Relaxed structures from a DFT study of P on C's site next to a vacancy of C in SiC (P63mc)

They can include metastable forms and reference structures, such as a clean host or a free molecule. Learned potentials proposed many of the starting structures, and made any amorphous part.

A periodic cell (C198PSi200, charge -1), relaxed in r2SCAN:
399
Lattice="15.3893 0 0 -7.6947 13.3275 0 0 0 20.1545" pbc="T T T"
Si 6.155 0 0
Si 9.234 -0.001 0
Si 7.695 2.666 0.002
Si 6.158 5.331 0.002
Si 9.234 5.331 0.004
Si -4.618 7.996 0.003
Si -1.539 7.997 -0.001
Si 1.543 7.997 -0.002
Si 4.62 7.996 0
Si 7.696 7.996 0.002
Si -3.079 10.662 0.001
Si 0.001 10.662 0.002
Si 3.08 10.66 0
Si 9.233 10.661 -0.002
C -1.533 2.66 1.874
C 1.55 2.663 1.871
C 4.625 2.664 1.883
C 7.699 2.664 1.89
C 10.773 2.663 1.881
C -3.076 5.329 1.882
C 0.007 5.332 1.877
C 3.086 5.33 1.883
C 6.162 5.328 1.891
C 9.239 5.327 1.893
C -4.614 7.993 1.891
C -1.538 7.996 1.885
C 1.546 7.996 1.884
C 4.622 7.993 1.889
C 7.7 7.992 1.892
C -6.152 10.656 1.887
C -3.076 10.659 1.889
C 0.002 10.66 1.889
C 3.082 10.657 1.887
C 6.16 10.656 1.886
C -7.689 13.317 1.872
C -4.613 13.322 1.88
C -1.536 13.326 1.888
C 1.541 13.324 1.886
C 4.62 13.318 1.877
Si 0.014 1.766 2.489
Si 3.089 1.771 2.504
Si 6.163 1.775 2.52
Si 9.239 1.773 2.52
Si 12.311 1.768 2.499
Si -1.534 4.441 2.5
Si 1.547 4.441 2.504
Si 4.623 4.44 2.518
Si 7.702 4.439 2.525
Si 10.78 4.437 2.522
Si -3.073 7.103 2.521
Si 0.004 7.112 2.506
Si 3.083 7.106 2.518
Si 6.161 7.105 2.523
Si 9.239 7.103 2.526
Si -4.613 9.768 2.522
Si -1.537 9.772 2.519
Si 1.543 9.772 2.518
Si 4.621 9.77 2.52
Si 7.699 9.769 2.521
Si -6.151 12.433 2.513
Si -3.074 12.436 2.517
Si 0.003 12.437 2.519
Si 3.08 12.434 2.515
Si 6.16 12.434 2.513
C 0.028 1.758 4.364
C 3.102 1.766 4.393
C 6.169 1.774 4.416
C 9.243 1.77 4.411
C 12.311 1.76 4.377
C -1.526 4.437 4.384
C 1.551 4.439 4.396
C 4.627 4.439 4.415
C 7.707 4.437 4.42
C 10.787 4.433 4.418
C -3.068 7.099 4.415
C 0.007 7.119 4.393
C 3.084 7.105 4.414
C 6.163 7.103 4.418
C 9.243 7.098 4.421
C -4.61 9.763 4.418
C -1.535 9.771 4.412
C 1.543 9.772 4.412
C 4.622 9.768 4.414
C 7.701 9.766 4.416
C -6.146 12.428 4.407
C -3.071 12.433 4.411
C 0.003 12.434 4.411
C 3.079 12.43 4.404
C 6.162 12.432 4.406
Si 1.564 2.649 4.988
Si 13.863 2.638 4.954
Si 4.631 2.66 5.035
Si 7.712 2.659 5.045
Si 10.791 2.652 5.041
Si -3.059 5.315 5.046
Si 0.006 5.345 4.995
Si 3.086 5.327 5.034
Si 6.168 5.325 5.042
Si 9.251 5.32 5.05
Si -4.605 7.984 5.047
Si -1.534 7.995 5.035
Si 1.544 7.997 5.034
Si 4.624 7.993 5.04
Si 7.705 7.989 5.043
Si -6.149 10.653 5.041
Si -3.073 10.657 5.038
Si 0.003 10.659 5.037
Si 3.082 10.659 5.037
Si 6.162 10.658 5.039
Si -7.685 13.32 5.026
Si -4.609 13.319 5.031
Si -1.532 13.323 5.038
Si 1.544 13.321 5.037
Si 4.617 13.319 5.027
C -1.497 2.611 6.78
C 1.579 2.648 6.87
C 10.8 2.641 6.922
C 4.634 2.661 6.926
C 7.719 2.659 6.935
C -3.044 5.308 6.933
C 3.088 5.328 6.927
C 6.172 5.324 6.931
C 9.259 5.314 6.939
C 0.012 5.356 6.872
C -4.601 7.976 6.937
C -1.53 7.999 6.922
C 1.545 7.998 6.924
C 4.625 7.991 6.928
C 7.707 7.984 6.931
C -6.149 10.65 6.929
C -3.073 10.658 6.926
C 0.001 10.659 6.924
C 3.08 10.656 6.925
C 6.161 10.654 6.925
C -7.683 13.316 6.911
C -4.609 13.322 6.92
C -1.534 13.323 6.927
C 1.538 13.315 6.922
C 4.61 13.315 6.904
Si 0.01 3.543 7.317
Si 1.541 0.879 7.542
Si 13.846 0.876 7.547
Si 3.091 3.547 7.545
Si 12.411 3.48 7.55
Si 1.547 6.222 7.548
Si 4.622 0.883 7.556
Si 7.703 0.88 7.561
Si 10.773 0.871 7.565
Si 6.179 3.546 7.56
Si 9.282 3.532 7.572
Si -1.529 6.224 7.562
Si 4.632 6.214 7.559
Si 7.72 6.205 7.565
Si 10.812 6.187 7.577
Si -3.071 8.881 7.561
Si 0.004 8.887 7.559
Si 3.086 8.884 7.557
Si 6.168 8.879 7.559
Si 9.248 8.871 7.563
Si -4.613 11.544 7.556
Si -1.536 11.547 7.559
Si 1.54 11.544 7.56
Si 4.621 11.548 7.558
Si 7.699 11.548 7.558
C 1.546 0.858 9.443
C 13.773 0.887 9.396
C 3.099 3.552 9.449
C 10.719 0.8 9.452
C 4.613 0.885 9.453
C 7.688 0.878 9.458
P -0.191 3.51 9.465
C 6.185 3.548 9.457
C 9.3 3.526 9.47
C 4.633 6.213 9.455
C 7.726 6.201 9.461
C 10.825 6.18 9.473
C -1.521 6.32 9.459
C 1.574 6.264 9.451
C -3.082 8.903 9.457
C 0.008 8.903 9.458
C 3.092 8.889 9.453
C 6.169 8.874 9.454
C 9.246 8.873 9.458
C -4.618 11.544 9.452
C 1.526 11.527 9.456
C 4.609 11.526 9.452
C -1.544 11.551 9.456
C 7.689 11.561 9.451
Si 13.024 2.991 9.896
Si 6.15 -0.001 10.08
Si 15.316 0.051 10.052
Si 1.652 2.574 10.139
Si 4.642 2.66 10.079
Si 7.729 2.652 10.085
Si 3.088 5.336 10.079
Si 6.177 5.326 10.079
Si 9.279 5.306 10.087
Si 0.009 5.537 10.142
Si -4.597 7.976 10.085
Si -1.543 8.048 10.088
Si 1.556 8.031 10.08
Si 4.627 7.995 10.076
Si 7.709 7.985 10.078
Si -3.085 10.668 10.08
Si -0.004 10.665 10.081
Si 3.079 10.661 10.077
Si 6.155 10.661 10.07
Si 9.225 10.665 10.074
Si -4.619 13.309 10.074
Si 1.516 13.293 10.083
Si 4.613 13.318 10.055
Si 10.792 2.532 10.176
Si -2.973 5.306 10.161
C 15.359 0.024 11.948
C 3.066 0.006 11.965
C 6.144 0.002 11.972
C 12.295 0.008 11.963
C 1.534 2.666 11.995
C 4.607 2.667 11.969
C 7.682 2.663 11.976
C 13.755 2.715 11.975
C 3.075 5.336 11.966
C 6.156 5.331 11.969
C 9.235 5.33 11.977
C -3.091 5.387 12.049
C -0.009 5.372 12.007
C -4.623 8.011 11.975
C -1.545 8.02 11.983
C 1.537 8.01 11.973
C 4.616 7.999 11.966
C 7.694 7.998 11.969
C -3.087 10.672 11.971
C -0.009 10.667 11.974
C 3.072 10.666 11.969
C 6.149 10.666 11.963
C 9.221 10.676 11.964
C 1.52 13.322 11.979
C 10.713 2.644 12.058
Si -0.084 1.815 12.547
Si 3.07 1.776 12.616
Si 6.146 1.779 12.6
Si 9.202 1.767 12.638
Si 12.293 1.791 12.62
Si -1.571 4.449 12.618
Si 4.615 4.446 12.597
Si 7.696 4.441 12.601
Si 10.768 4.443 12.62
Si 1.53 4.457 12.599
Si -3.088 7.137 12.632
Si -0.008 7.139 12.628
Si 3.075 7.116 12.597
Si 6.156 7.11 12.596
Si 9.234 7.11 12.6
Si -4.63 9.786 12.597
Si -1.547 9.788 12.608
Si 1.535 9.785 12.602
Si 4.613 9.78 12.594
Si 7.687 9.78 12.592
Si -3.091 12.445 12.6
Si -0.011 12.44 12.606
Si 3.072 12.447 12.597
Si -6.184 12.46 12.583
Si 6.136 12.454 12.585
C -0.02 1.79 14.473
C 3.072 1.78 14.503
C 6.145 1.78 14.498
C 9.209 1.769 14.527
C 12.293 1.773 14.521
C 4.612 4.446 14.494
C 7.691 4.443 14.5
C 10.767 4.446 14.516
C -1.543 4.461 14.519
C 1.532 4.451 14.494
C -3.083 7.134 14.524
C -0.006 7.127 14.515
C 3.073 7.113 14.494
C 6.153 7.11 14.493
C 9.231 7.112 14.499
C -4.626 9.784 14.495
C -1.546 9.785 14.503
C 1.533 9.781 14.498
C 4.611 9.777 14.492
C 7.688 9.777 14.491
C -6.169 12.45 14.484
C -3.088 12.445 14.496
C -0.011 12.441 14.502
C 3.068 12.442 14.498
C 6.145 12.443 14.488
Si 3.066 0.003 15.115
Si 6.147 0.003 15.119
Si 12.302 0.003 15.121
Si 15.375 0.015 15.1
Si 1.52 2.669 15.104
Si 4.61 2.669 15.119
Si 7.683 2.666 15.129
Si 10.76 2.663 15.127
Si 13.836 2.674 15.112
Si -3.083 5.344 15.126
Si -0.008 5.341 15.124
Si 3.072 5.335 15.114
Si 6.153 5.333 15.116
Si 9.231 5.333 15.123
Si -4.624 8.009 15.126
Si -1.546 8.012 15.134
Si 1.537 8.006 15.123
Si 4.614 8.001 15.114
Si 7.692 8.001 15.115
Si -3.087 10.669 15.119
Si -0.006 10.668 15.122
Si 3.073 10.668 15.116
Si 6.15 10.669 15.11
Si 9.224 10.672 15.11
Si 1.528 13.325 15.129
C 3.072 0.002 17.004
C 6.151 0.002 17.009
C 15.383 0.005 16.996
C 1.532 2.669 16.998
C 4.613 2.669 17.007
C 7.686 2.669 17.016
C 10.764 2.667 17.017
C 13.845 2.669 17.007
C -3.083 5.338 17.016
C 0 5.338 17.012
C 3.076 5.335 17.004
C 6.153 5.333 17.007
C 9.228 5.335 17.012
C -1.541 8.004 17.019
C 1.539 8.001 17.011
C 4.615 7.999 17.005
C 7.691 7.999 17.006
C 10.765 8.003 17.014
C -3.083 10.666 17.009
C -0.003 10.664 17.012
C 3.075 10.663 17.007
C 6.152 10.663 17.002
C 9.228 10.666 17.002
C 1.534 13.325 17.016
C 4.612 13.325 17.011
Si 1.532 0.892 17.627
Si 4.612 0.89 17.634
Si 7.691 0.89 17.64
Si 10.769 0.889 17.639
Si 13.845 0.892 17.63
Si -0.005 3.557 17.631
Si 3.073 3.556 17.629
Si 6.151 3.557 17.639
Si 9.228 3.557 17.641
Si 12.307 3.557 17.636
Si -1.542 6.223 17.64
Si 1.539 6.223 17.636
Si 4.616 6.222 17.634
Si 7.692 6.222 17.638
Si 10.768 6.224 17.641
Si -3.083 8.889 17.641
Si -0.001 8.888 17.642
Si 3.078 8.888 17.637
Si 6.154 8.888 17.634
Si 9.228 8.89 17.637
Si -4.622 11.553 17.634
Si -1.543 11.552 17.638
Si 1.537 11.55 17.641
Si 4.615 11.551 17.635
Si 7.69 11.555 17.628
C 1.539 0.888 19.522
C 4.616 0.889 19.529
C 7.694 0.888 19.534
C 10.772 0.887 19.533
C 13.85 0.886 19.525
C 0.001 3.555 19.525
C 3.08 3.555 19.524
C 6.156 3.556 19.533
C 9.231 3.555 19.534
C 12.31 3.555 19.53
C -1.539 6.221 19.533
C 1.543 6.221 19.53
C 4.62 6.22 19.53
C 7.695 6.22 19.534
C 10.77 6.221 19.535
C -3.08 8.886 19.535
C 0.002 8.885 19.535
C 3.081 8.884 19.531
C 6.157 8.884 19.53
C 9.232 8.885 19.533
C -4.618 11.549 19.529
C 1.54 11.548 19.535
C 4.618 11.546 19.529
C 7.694 11.548 19.524
C -1.54 11.55 19.534
Si 3.077 -0.001 20.148
Si -1.538 2.664 20.145
Si 1.542 2.666 20.142
Si 0.003 5.332 20.147
Si 3.081 5.331 20.15
Si 4.618 13.323 20.148
Si 7.695 13.323 20.143
Si 4.618 2.666 20.15
Si 10.772 2.666 20.151
Si -3.079 5.331 20.152
Si 6.157 10.66 20.152
